Relaxed structures from a DFT study of a Si dangling bond (backed by three Si, a centre of the Pb family) near the interface of SiO2 on Si(001) (model 2)

They can include metastable forms and reference structures, such as a clean host or a free molecule. Learned potentials proposed many of the starting structures, and made any amorphous part.

A reaction's end (H8O85Si167), relaxed in r2SCAN:
260
Lattice="12.1738 0 0 0 12.1738 0 0.0833 -0.0539 29.9199" pbc="T T T"
H 12.164 8.203 0.065
Si 9.099 6.972 0.187
Si 7.026 10.717 0.574
Si 4.161 5.251 0.671
O 7.863 7.877 0.735
O 8.709 5.533 0.829
Si 0.894 0.379 0.859
Si 10.039 2.976 1.078
O 4.007 6.818 1.067
Si 11.195 7.756 1.084
O 2.043 11.413 1.129
Si 0.02 4.055 1.16
H 3.583 1.206 1.309
Si 4.975 1.741 1.258
Si 10.886 11.613 1.286
O 3.017 9.095 1.872
Si 7.331 8.826 1.98
Si 6.186 0.037 2.246
Si 8.756 4.603 2.189
Si 1.142 2.33 2.293
Si 4.762 3.754 2.374
Si 12.084 6.038 2.419
Si 3.591 7.652 2.408
Si 2.536 10.557 2.443
Si 9.928 1.14 2.499
Si 11.012 9.632 2.486
Si 6.762 4.291 3.519
Si 5.607 8.008 3.544
Si 9.051 9.179 3.645
Si 4.371 11.492 3.619
Si 7.954 0.645 3.665
Si 2.974 3.003 3.675
Si 1.824 6.66 3.669
Si 10.296 5.457 3.789
Si 0.663 10.217 3.828
Si 11.66 1.812 3.877
Si 6.15 6.122 4.907
Si 3.691 1.161 4.973
Si 7.329 2.488 4.982
Si 2.408 4.835 5.043
Si 9.665 7.334 5.045
Si 4.951 9.721 5.037
Si 8.52 10.985 5.043
Si 10.983 3.66 5.149
Si 0.07 12.104 5.129
Si 1.248 8.412 5.151
Si 5.504 1.834 6.343
Si 4.306 5.474 6.31
Si 1.913 0.561 6.421
Si 9.128 3.035 6.425
Si 7.88 6.696 6.409
Si 11.528 7.879 6.428
Si 3.116 9.084 6.408
Si 6.723 10.36 6.419
Si 10.364 11.535 6.415
Si 0.631 4.272 6.479
Si 6.114 0.018 7.741
Si 4.895 3.655 7.719
Si 9.758 1.194 7.763
Si 1.264 2.399 7.769
Si 8.517 4.868 7.772
Si 12.161 6.084 7.82
Si 3.696 7.264 7.751
Si 7.3 8.525 7.772
Si 10.963 9.719 7.783
Si 2.497 10.914 7.776
Si 7.939 0.585 9.114
Si 11.601 1.778 9.121
Si 3.081 3.035 9.117
Si 6.702 4.246 9.129
Si 1.849 6.709 9.127
Si 5.483 7.911 9.135
Si 9.129 9.115 9.127
Si 0.639 10.328 9.121
Si 4.309 11.57 9.12
Si 10.336 5.458 9.159
Si 3.68 1.2 10.494
Si 7.304 2.388 10.471
Si 10.959 3.597 10.47
Si 2.457 4.869 10.463
Si 6.114 6.095 10.482
Si 9.741 7.313 10.496
Si 1.242 8.53 10.512
Si 4.888 9.754 10.492
Si 8.544 10.943 10.491
Si 0.035 12.131 10.514
Si 9.132 2.959 11.821
Si 0.616 4.247 11.794
Si 4.288 5.48 11.823
Si 6.713 10.364 11.846
Si 1.872 0.563 11.878
Si 5.498 1.788 11.87
Si 7.925 6.727 11.859
Si 11.559 7.936 11.859
Si 3.061 9.183 11.869
Si 10.377 11.502 11.875
Si 1.261 2.437 13.145
Si 8.512 4.822 13.101
Si 12.135 6.067 13.135
Si 3.701 7.334 13.147
Si 9.724 1.133 13.217
Si 4.917 3.653 13.18
Si 7.364 8.597 13.227
Si 10.99 9.719 13.328
Si 6.049 12.123 13.266
Si 2.443 10.94 13.352
Si 1.812 6.737 14.383
Si 11.61 1.793 14.457
Si 3.095 3.034 14.503
Si 6.752 4.262 14.537
Si 10.283 5.427 14.471
Si 5.53 7.956 14.52
Si 7.882 0.517 14.606
Si 9.147 9.163 14.715
Si 0.609 10.342 14.77
Si 4.281 11.495 14.751
Si 2.555 4.978 15.691
Si 10.979 3.599 15.782
Si 6.363 6.198 15.824
Si 7.409 2.44 15.866
Si 9.412 7.109 15.881
Si 12.16 0.139 16.021
Si 3.681 1.276 15.961
Si 1.164 8.344 15.978
Si 4.866 9.566 16.124
Si 8.496 10.984 16.168
O 7.878 6.649 16.446
Si 0.622 4.48 16.947
Si 4.229 6.028 17.037
Si 11.495 7.28 17.142
Si 5.571 1.98 17.208
Si 9.361 2.607 17.198
Si 10.111 0.28 17.254
Si 1.811 0.899 17.341
Si 3.214 8.217 17.293
O 12.139 5.847 17.608
Si 6.749 9.96 17.557
O 5.309 3.325 18.087
H 2.178 11.95 18.241
O 6.021 0.847 18.276
Si 1.465 2.985 18.497
O 11.338 8.068 18.549
O 9.145 3.377 18.66
Si 4.262 4.395 18.706
O 2.993 8.522 18.9
O 2.883 3.6 19.05
Si 6.027 11.606 19.042
O 9.905 10.165 19.168
O 8.831 7.848 19.436
Si 7.276 8.39 19.36
Si 10.493 11.655 19.406
O 6.249 7.119 19.5
Si 10.239 8.646 19.558
O 4.541 11.375 19.665
O 0.454 2.878 19.763
O 12.065 11.673 19.867
O 4.875 4.927 20.107
Si 8.906 3.216 20.258
O 7.071 11.697 20.285
O 7.902 1.981 20.515
Si 2.929 8.319 20.506
H 7.051 9.198 20.581
O 9.658 0.068 20.671
Si 5.375 6.36 20.657
O 2.326 0.025 20.829
Si 8.13 0.471 21.043
O 10.315 2.902 20.985
O 8.24 4.503 20.991
O 4.061 7.257 20.999
O 1.43 7.909 20.955
O 10.963 8.683 20.994
Si 3.645 11.259 20.998
Si 11.902 2.744 21.189
O 3.227 9.725 21.225
Si 0.745 12.097 21.187
Si 12.183 7.913 21.73
O 0.164 1.306 21.787
O 11.697 6.375 21.785
O 6.308 6.006 21.942
O 0.185 3.857 22.251
Si 7.322 4.785 22.313
O 0.634 10.973 22.317
O 4.516 11.676 22.289
H 7.949 0.357 22.493
O 6.543 3.415 22.727
Si 12.009 5.277 22.913
O 0.095 8.625 23.198
O 8.212 5.189 23.613
Si 12.19 10.202 23.576
O 1.137 5.803 23.702
Si 4.58 0.009 23.809
O 4.923 1.579 23.759
O 10.684 10.75 23.815
O 10.79 5.239 23.949
Si 6.077 2.657 24.082
O 3.115 12.006 24.511
Si 9.417 4.79 24.63
O 8.159 10.611 24.745
O 5.673 11.417 24.695
O 7.296 1.87 24.809
O 9.522 3.184 24.841
O 5.504 6.347 24.94
O 6.223 8.876 24.884
O 0.94 10.505 24.884
Si 9.669 11.085 25.035
O 5.412 3.746 25.052
O 3.14 5.164 25.146
Si 1.563 5.446 25.203
O 9.598 0.525 25.255
Si 6.689 10.353 25.349
H 2.839 1.792 25.538
Si 8.77 1.908 25.494
Si 4.684 5.083 25.542
Si 2.332 11.015 25.533
O 0.755 4.071 25.615
Si 5.984 7.602 25.838
O 9.255 5.564 26.047
O 3.269 9.775 25.952
O 1.21 6.699 26.161
O 10.229 10.151 26.233
O 2.722 2.431 26.251
O 7.357 7.297 26.634
Si 1.218 2.936 26.673
O 0.276 1.607 26.879
O 4.803 7.907 26.903
O 2.037 11.86 26.882
O 6.67 10.407 26.983
O 8.642 2.169 27.074
O 4.785 5.146 27.148
Si 8.309 6.136 27.235
Si 3.704 8.999 27.321
O 11.974 8.51 27.511
Si 1.047 7.444 27.591
Si 11.049 9.853 27.582
Si 0.757 0.257 27.689
H 3.492 2.055 27.725
O 7.384 4.927 27.763
O 11.914 11.205 27.845
O 2.387 8.298 27.948
O 5.769 2.912 27.974
O 1.374 3.685 28.071
Si 5.879 4.497 28.14
O 5.597 0.216 28.207
O 4.421 10.021 28.363
Si 5.865 10.805 28.368
O 9.269 0.108 28.51
O 9.164 6.742 28.478
Si 8.761 1.654 28.592
O 3.691 1.884 28.67
O 0.878 6.238 28.679
O 9.957 9.751 28.79
H 3.056 1.22 28.973
Si 5.741 1.646 29.002
O 1.194 0.721 29.185
Si 1.349 4.772 29.262
O 7.382 1.657 29.404
O 9.798 2.604 29.407
O 5.532 5.053 29.613
Si 9.36 11.068 29.614
O 2.876 4.826 29.809

A reaction's end (H8O85Si167), relaxed in r2SCAN:
260
Lattice="12.1738 0 0 0 12.1738 0 0.0833 -0.0539 29.9199" pbc="T T T"
H 12.124 8.191 0.078
Si 9.084 6.966 0.214
H 4.007 10.559 0.343
Si 7.048 10.761 0.51
Si 4.084 5.242 0.662
O 7.852 7.936 0.658
Si 0.845 0.396 0.848
O 3.408 1.341 0.809
H 4.386 10.964 0.836
O 8.611 5.58 0.908
Si 10.082 3.013 1.095
O 3.789 6.781 1.07
Si 11.167 7.769 1.115
Si 4.973 1.803 1.164
Si 0.034 4.112 1.247
O 1.844 11.323 1.193
Si 10.848 11.644 1.274
Si 7.299 8.852 1.924
O 2.866 9.053 1.95
Si 6.145 0.068 2.21
Si 8.724 4.592 2.212
Si 1.09 2.314 2.317
Si 4.721 3.757 2.372
Si 3.488 7.621 2.442
Si 9.883 1.161 2.493
Si 12.038 6.074 2.491
Si 10.965 9.663 2.488
Si 2.421 10.536 2.501
Si 6.725 4.278 3.529
Si 5.558 8.004 3.49
Si 8.998 9.19 3.626
Si 4.306 11.503 3.592
Si 7.903 0.669 3.654
Si 2.934 2.979 3.672
Si 1.767 6.656 3.748
Si 10.244 5.456 3.826
Si 11.606 1.812 3.895
Si 0.579 10.213 3.894
Si 6.105 6.131 4.891
Si 3.655 1.155 4.983
Si 7.279 2.486 5
Si 4.908 9.722 4.999
Si 8.466 10.995 5.028
Si 2.371 4.808 5.06
Si 9.606 7.348 5.051
Si 10.936 3.655 5.173
Si 1.189 8.413 5.205
Si 12.184 12.114 5.163
Si 4.269 5.472 6.309
Si 1.871 0.561 6.431
Si 5.461 1.827 6.358
Si 9.079 3.035 6.442
Si 7.825 6.702 6.41
Si 3.082 9.095 6.409
Si 6.671 10.359 6.403
Si 10.3 11.538 6.428
Si 0.591 4.256 6.495
Si 11.464 7.873 6.454
Si 6.072 0.009 7.745
Si 4.859 3.657 7.725
Si 3.659 7.267 7.747
Si 9.708 1.194 7.78
Si 1.226 2.392 7.787
Si 8.471 4.874 7.777
Si 12.118 6.076 7.83
Si 7.25 8.531 7.771
Si 10.91 9.722 7.797
Si 2.461 10.917 7.785
Si 7.893 0.58 9.126
Si 11.56 1.772 9.132
Si 3.045 3.037 9.126
Si 6.663 4.246 9.137
Si 1.812 6.711 9.126
Si 5.441 7.912 9.139
Si 9.079 9.115 9.135
Si 0.599 10.327 9.124
Si 4.27 11.57 9.13
Si 10.294 5.452 9.167
Si 3.648 1.202 10.502
Si 7.265 2.387 10.479
Si 10.922 3.593 10.478
Si 2.421 4.873 10.467
Si 6.078 6.097 10.486
Si 9.705 7.312 10.499
Si 1.206 8.53 10.515
Si 4.85 9.753 10.499
Si 8.504 10.941 10.503
Si 12.174 12.128 10.522
Si 9.096 2.954 11.826
Si 0.582 4.247 11.799
Si 4.253 5.481 11.827
Si 1.84 0.562 11.884
Si 5.463 1.789 11.88
Si 7.892 6.725 11.861
Si 11.526 7.934 11.861
Si 3.025 9.182 11.876
Si 6.675 10.363 11.854
Si 10.343 11.497 11.882
Si 1.233 2.438 13.148
Si 8.484 4.821 13.103
Si 12.106 6.067 13.141
Si 9.694 1.13 13.222
Si 4.884 3.656 13.187
Si 3.67 7.333 13.152
Si 7.335 8.595 13.229
Si 10.964 9.716 13.332
Si 6.016 12.123 13.274
Si 2.414 10.941 13.359
Si 1.785 6.734 14.39
Si 11.583 1.79 14.459
Si 3.064 3.035 14.511
Si 6.725 4.265 14.537
Si 10.255 5.423 14.476
Si 5.502 7.954 14.521
Si 7.853 0.513 14.609
Si 9.121 9.158 14.713
Si 0.584 10.341 14.776
Si 4.252 11.498 14.761
Si 2.526 4.977 15.704
Si 10.959 3.595 15.786
Si 6.338 6.198 15.827
Si 7.386 2.443 15.86
Si 9.387 7.108 15.883
Si 12.135 0.14 16.026
Si 3.653 1.281 15.973
Si 1.147 8.345 15.984
Si 4.849 9.565 16.124
Si 8.474 10.977 16.164
O 7.853 6.649 16.449
Si 0.594 4.479 16.964
Si 4.208 6.025 17.042
Si 11.474 7.286 17.14
Si 5.555 1.986 17.206
Si 9.341 2.596 17.192
Si 10.086 0.266 17.256
Si 3.203 8.22 17.299
Si 1.78 0.904 17.352
O 12.106 5.849 17.616
Si 6.741 9.947 17.551
O 5.3 3.322 18.101
O 6.033 0.842 18.25
H 2.148 11.943 18.235
Si 1.444 2.991 18.522
O 11.329 8.094 18.536
O 9.137 3.369 18.652
Si 4.253 4.395 18.714
O 3.008 8.536 18.905
O 2.873 3.6 19.049
Si 6.022 11.603 19.021
O 9.881 10.158 19.214
O 8.831 7.832 19.434
Si 7.277 8.379 19.355
Si 10.469 11.653 19.415
O 6.253 7.106 19.496
Si 10.236 8.636 19.57
O 4.524 11.379 19.614
O 0.461 2.908 19.81
O 12.045 11.677 19.855
O 4.859 4.932 20.116
Si 8.899 3.213 20.25
O 7.056 11.699 20.272
O 7.877 1.992 20.509
Si 2.949 8.34 20.513
H 7.053 9.191 20.573
O 9.637 0.085 20.67
Si 5.379 6.36 20.661
O 2.318 0.038 20.782
O 1.45 7.918 20.949
Si 8.105 0.48 21.036
O 10.302 2.885 20.98
O 8.249 4.516 20.967
O 4.08 7.277 21.008
O 10.97 8.634 21
Si 3.649 11.288 20.964
Si 11.885 2.732 21.221
O 3.253 9.75 21.225
Si 0.746 12.092 21.166
Si 12.209 7.893 21.734
O 0.148 1.283 21.788
O 11.754 6.347 21.814
O 6.317 6.002 21.943
O 4.541 11.767 22.215
O 0.132 3.822 22.32
Si 7.369 4.811 22.31
O 0.677 10.939 22.27
H 7.917 0.366 22.484
O 6.639 3.433 22.78
Si 12.05 5.268 22.966
O 0.132 8.61 23.196
Si 0.067 10.194 23.548
O 8.3 5.269 23.562
O 1.207 5.755 23.72
Si 4.604 0.039 23.76
O 4.998 1.598 23.76
O 10.734 10.748 23.761
Si 6.158 2.648 24.114
O 10.868 5.312 24.051
O 3.151 11.962 24.43
Si 9.457 4.812 24.608
O 5.716 11.401 24.59
O 9.564 3.194 24.695
O 8.231 10.678 24.704
O 7.367 1.843 24.853
O 6.371 8.898 24.927
O 0.973 10.514 24.857
O 3.308 5.24 25.009
O 5.703 6.347 24.954
Si 9.754 11.103 24.996
O 5.536 3.742 25.117
O 9.716 0.546 25.211
Si 1.718 5.386 25.192
Si 6.764 10.42 25.303
Si 8.886 1.924 25.427
Si 4.811 5.115 25.506
Si 2.398 10.989 25.472
O 1.088 3.941 25.61
O 3.323 9.7 25.798
Si 6.108 7.622 25.861
O 9.221 5.474 26.071
O 1.323 6.593 26.204
O 10.306 10.165 26.194
O 7.434 7.301 26.728
O 0.483 1.54 26.828
O 2.928 2.382 26.779
Si 1.398 2.901 26.823
O 4.883 7.912 26.875
O 6.746 10.596 26.931
O 2.166 11.718 26.895
O 8.872 2.253 27.007
O 4.77 5.185 27.123
H 3.669 2.808 27.222
Si 3.759 9.01 27.204
Si 8.325 6.07 27.279
O 12.04 8.495 27.468
Si 11.132 9.858 27.542
Si 1.126 7.437 27.577
Si 0.914 0.204 27.675
O 7.345 4.88 27.794
O 12.004 11.195 27.819
O 2.461 8.324 27.884
O 5.532 2.958 28.065
O 1.042 3.728 28.151
Si 5.815 4.557 28.171
O 4.467 10.102 28.18
O 5.559 0.336 28.263
Si 5.891 10.901 28.302
O 9.339 0.136 28.458
Si 8.983 1.715 28.511
O 9.208 6.63 28.521
O 0.959 6.313 28.749
O 10.016 9.768 28.739
Si 5.982 1.719 29.019
O 1.264 0.684 29.188
O 7.569 1.837 29.276
Si 1.305 4.804 29.308
O 9.986 2.621 29.394
O 5.49 5.157 29.628
Si 9.4 11.078 29.558
O 2.892 4.695 29.702
H 3.383 0.791 29.909

A reaction's end (H8O85Si167), relaxed in r2SCAN:
260
Lattice="12.1738 0 0 0 12.1738 0 0.0833 -0.0539 29.9199" pbc="T T T"
H 12.116 8.186 0.062
Si 9.071 6.964 0.222
H 3.476 11.431 0.239
H 4.033 10.029 0.337
Si 7.069 10.765 0.498
O 4.286 10.951 0.464
Si 4.09 5.267 0.671
O 7.84 7.933 0.666
Si 0.857 0.442 0.84
O 8.609 5.585 0.934
H 3.516 1.261 1.143
Si 10.051 3.024 1.098
O 3.814 6.813 1.083
Si 11.16 7.78 1.107
Si 4.921 1.751 1.221
Si 0.009 4.13 1.223
O 1.898 11.422 1.262
Si 10.869 11.664 1.271
Si 7.307 8.866 1.926
O 2.889 9.089 1.947
Si 6.159 0.04 2.213
Si 8.724 4.602 2.241
Si 1.113 2.367 2.302
Si 4.732 3.761 2.36
Si 9.894 1.171 2.496
Si 12.036 6.087 2.481
Si 3.497 7.645 2.458
Si 10.983 9.677 2.481
Si 2.462 10.569 2.554
Si 6.724 4.286 3.539
Si 5.568 8.023 3.507
Si 9.014 9.203 3.625
Si 4.35 11.508 3.634
Si 7.91 0.679 3.652
Si 2.953 3.008 3.681
Si 1.767 6.668 3.744
Si 10.257 5.468 3.836
Si 11.631 1.822 3.881
Si 0.591 10.219 3.898
Si 6.111 6.141 4.898
Si 3.668 1.171 4.991
Si 7.291 2.494 5.004
Si 4.922 9.723 5.035
Si 8.477 11.007 5.028
Si 2.379 4.828 5.07
Si 9.619 7.362 5.054
Si 10.956 3.662 5.17
Si 1.197 8.42 5.211
Si 0.025 12.126 5.16
Si 4.278 5.486 6.319
Si 1.883 0.573 6.434
Si 5.474 1.842 6.366
Si 9.096 3.043 6.439
Si 7.837 6.712 6.412
Si 3.088 9.097 6.424
Si 6.692 10.366 6.418
Si 10.312 11.55 6.426
Si 0.602 4.268 6.502
Si 11.473 7.883 6.461
Si 4.869 3.669 7.732
Si 6.082 0.019 7.75
Si 9.718 1.203 7.781
Si 1.236 2.401 7.791
Si 8.485 4.882 7.776
Si 12.125 6.085 7.837
Si 3.667 7.273 7.761
Si 7.266 8.537 7.781
Si 10.921 9.735 7.799
Si 2.469 10.926 7.789
Si 7.904 0.589 9.129
Si 11.569 1.779 9.134
Si 3.055 3.044 9.13
Si 6.676 4.255 9.139
Si 1.819 6.716 9.135
Si 5.453 7.92 9.146
Si 9.094 9.123 9.141
Si 0.608 10.336 9.128
Si 4.28 11.576 9.134
Si 10.302 5.461 9.172
Si 3.656 1.208 10.505
Si 7.275 2.394 10.482
Si 10.929 3.599 10.48
Si 2.429 4.877 10.472
Si 6.088 6.103 10.49
Si 9.714 7.319 10.505
Si 1.214 8.537 10.519
Si 4.858 9.76 10.504
Si 8.512 10.949 10.505
Si 12.182 12.135 10.525
Si 9.105 2.96 11.83
Si 0.589 4.25 11.801
Si 4.263 5.485 11.829
Si 1.849 0.567 11.886
Si 5.472 1.794 11.882
Si 7.9 6.731 11.867
Si 11.535 7.939 11.866
Si 3.033 9.187 11.879
Si 6.684 10.368 11.857
Si 10.351 11.503 11.884
Si 1.239 2.441 13.15
Si 8.491 4.825 13.107
Si 12.113 6.071 13.143
Si 9.701 1.134 13.224
Si 4.892 3.66 13.188
Si 3.678 7.337 13.153
Si 7.34 8.6 13.233
Si 10.971 9.72 13.335
Si 6.021 12.127 13.276
Si 2.421 10.945 13.361
Si 1.793 6.735 14.39
Si 11.59 1.792 14.46
Si 3.071 3.038 14.51
Si 6.731 4.266 14.541
Si 10.263 5.426 14.479
Si 5.508 7.957 14.524
Si 7.859 0.515 14.608
Si 9.128 9.161 14.715
Si 0.59 10.345 14.777
Si 4.257 11.5 14.764
Si 2.533 4.979 15.703
Si 10.965 3.597 15.786
Si 6.344 6.2 15.828
Si 7.389 2.441 15.862
Si 9.394 7.11 15.886
Si 12.14 0.141 16.028
Si 3.656 1.283 15.972
Si 1.151 8.346 15.982
Si 4.851 9.566 16.13
Si 8.479 10.979 16.163
O 7.859 6.651 16.449
Si 0.602 4.479 16.963
Si 4.215 6.025 17.041
Si 11.482 7.285 17.14
Si 5.556 1.983 17.207
Si 9.344 2.599 17.189
Si 10.088 0.27 17.253
Si 3.202 8.214 17.3
Si 1.785 0.906 17.355
Si 6.747 9.947 17.549
O 12.114 5.849 17.613
O 5.308 3.325 18.096
H 2.158 11.944 18.234
O 6.012 0.838 18.258
Si 1.451 2.994 18.524
O 11.339 8.088 18.539
O 9.137 3.371 18.647
Si 4.261 4.395 18.713
O 2.985 8.508 18.907
O 2.882 3.599 19.049
Si 6.018 11.595 19.021
O 9.893 10.157 19.201
O 8.836 7.832 19.428
Si 7.283 8.38 19.353
Si 10.472 11.654 19.409
O 6.254 7.111 19.495
Si 10.241 8.636 19.567
O 4.523 11.343 19.609
O 0.467 2.921 19.811
O 12.05 11.69 19.84
O 4.872 4.928 20.113
Si 8.899 3.207 20.245
O 7.052 11.695 20.27
O 7.877 1.984 20.499
Si 2.932 8.312 20.515
H 7.063 9.193 20.572
O 9.636 0.074 20.666
Si 5.385 6.358 20.66
O 2.327 0.028 20.784
Si 8.105 0.474 21.032
O 10.302 2.869 20.969
O 8.251 4.508 20.965
O 4.079 7.264 21.008
O 1.44 7.878 20.964
O 10.97 8.638 20.999
Si 3.645 11.259 20.96
Si 11.885 2.732 21.217
O 3.221 9.729 21.218
Si 0.75 12.092 21.157
Si 12.195 7.885 21.746
O 0.16 1.285 21.781
O 11.71 6.349 21.839
O 6.329 6.004 21.939
O 4.551 11.706 22.21
O 0.113 3.821 22.322
Si 7.372 4.806 22.308
O 0.66 10.932 22.251
H 7.917 0.364 22.48
O 6.63 3.434 22.774
Si 12.033 5.263 22.977
O 0.118 8.616 23.201
Si 12.218 10.205 23.537
O 8.314 5.252 23.556
Si 4.609 0 23.748
O 5.011 1.556 23.711
O 1.205 5.749 23.704
O 10.713 10.761 23.746
Si 6.147 2.62 24.09
O 10.872 5.291 24.087
O 3.145 11.956 24.409
Si 9.45 4.8 24.626
O 5.699 11.358 24.603
O 9.55 3.184 24.735
O 8.228 10.672 24.686
O 7.357 1.82 24.825
O 0.938 10.551 24.846
O 5.762 6.272 24.92
O 6.399 8.865 24.931
O 3.317 5.265 24.991
Si 9.743 11.107 24.993
O 5.495 3.683 25.106
O 9.703 0.545 25.236
Si 1.726 5.389 25.175
Si 6.773 10.395 25.31
Si 8.855 1.912 25.446
Si 2.381 10.986 25.444
Si 4.816 5.081 25.487
O 1.103 3.942 25.602
O 3.269 9.662 25.722
Si 6.105 7.568 25.826
O 9.193 5.472 26.08
O 1.31 6.595 26.18
O 10.31 10.174 26.188
O 2.963 2.392 26.714
O 4.8 7.812 26.745
O 0.515 1.54 26.827
Si 1.435 2.899 26.805
O 7.379 7.262 26.773
O 6.788 10.587 26.932
O 2.183 11.697 26.884
O 8.777 2.234 27.026
O 4.776 5.153 27.103
Si 3.74 8.956 27.105
H 3.703 2.739 27.226
Si 8.293 6.037 27.3
O 12.036 8.502 27.454
Si 11.139 9.872 27.535
Si 1.114 7.436 27.552
Si 0.944 0.202 27.669
O 7.334 4.823 27.809
O 12.017 11.206 27.819
O 2.452 8.318 27.854
O 5.452 2.936 28.116
O 1.102 3.716 28.146
O 4.515 10.008 28.051
O 5.53 0.301 28.208
Si 5.793 4.526 28.177
Si 5.886 10.872 28.292
O 9.315 0.155 28.488
Si 8.886 1.716 28.538
O 9.182 6.606 28.534
O 0.947 6.311 28.725
O 10.03 9.784 28.737
Si 5.873 1.656 29.034
O 1.314 0.675 29.183
O 7.466 1.798 29.303
Si 1.303 4.812 29.297
O 9.876 2.655 29.407
O 5.477 5.177 29.615
Si 9.41 11.084 29.566
O 2.877 4.727 29.74
